Relaxed point defects in CsLaCdSe3 (Cmcm)

Each is one defect in a periodic cell, named by the atoms that it adds and removes. Nearby atoms may have rearranged, and its site needn't be the most stable one. Unless it was free, the lattice is the bulk crystal's, which may come from another functional.

One Cd vacancy (Cd9Cs10La10Se30), relaxed in r2SCAN+rVV10:
59
Lattice="0 0 11.5363 -11.0774 -7.8408 0 0 -15.6817 11.5363" pbc="T T T"
Se -11.076 -8.741 2.884
Cd -8.88 -7.134 2.884
Cs -2.293 -3.72 2.884
Se -4.389 -5.886 5.147
La -2.238 -7.931 5.622
La -6.646 -7.797 5.766
Se -8.865 -9.766 6.403
Se -4.439 -9.772 6.419
Se -2.209 -1.925 6.403
Cd -11.076 -16.296 8.653
Cd -6.695 -16.251 8.653
Se -8.915 -14.701 8.653
Se -4.437 -14.704 8.653
Cs -6.65 -11.86 8.653
Cs -2.216 -11.85 8.653
Cs -11.076 -11.758 8.653
Cd -8.851 -8.437 8.653
Cd -4.379 -8.411 8.653
Se -6.638 -6.863 8.653
Se -2.159 -6.86 8.653
Cs -4.424 -4.019 8.653
Se -11.076 -17.62 10.906
Se -6.636 -17.613 10.887
Se -8.865 -9.766 10.902
Se -4.439 -9.772 10.887
Se -2.209 -1.925 10.902
La -11.076 -23.468 11.543
La -4.429 -15.638 11.539
La -6.646 -7.797 11.539
La -8.836 -15.772 11.683
La -2.238 -7.931 11.683
Se -8.859 -21.516 12.157
Se -6.685 -13.726 12.158
Se -2.216 -13.675 12.157
Se -4.389 -5.886 12.158
Se -11.076 -14.072 13.219
Cs -6.536 -19.529 14.421
Cs -11.076 -19.382 14.421
Se -8.641 -16.793 14.421
Se -4.386 -16.56 14.421
Cd -6.647 -15.06 14.421
Cd -2.194 -14.975 14.421
Cs -4.538 -11.688 14.421
Cs -8.781 -11.561 14.421
Se -2.434 -8.952 14.421
Se -6.688 -8.719 14.421
Cd -4.427 -7.219 14.421
Se -11.076 -14.072 15.622
Se -8.859 -21.516 16.684
Se -6.685 -13.726 16.683
Se -2.216 -13.675 16.684
La -8.836 -15.772 17.159
La -11.076 -23.468 17.299
La -4.429 -15.638 17.303
Se -11.076 -17.62 17.936
Se -6.636 -17.613 17.955
Se -11.076 -22.546 20.189
Cs -8.858 -19.691 20.189
Cd -2.223 -16.277 20.189
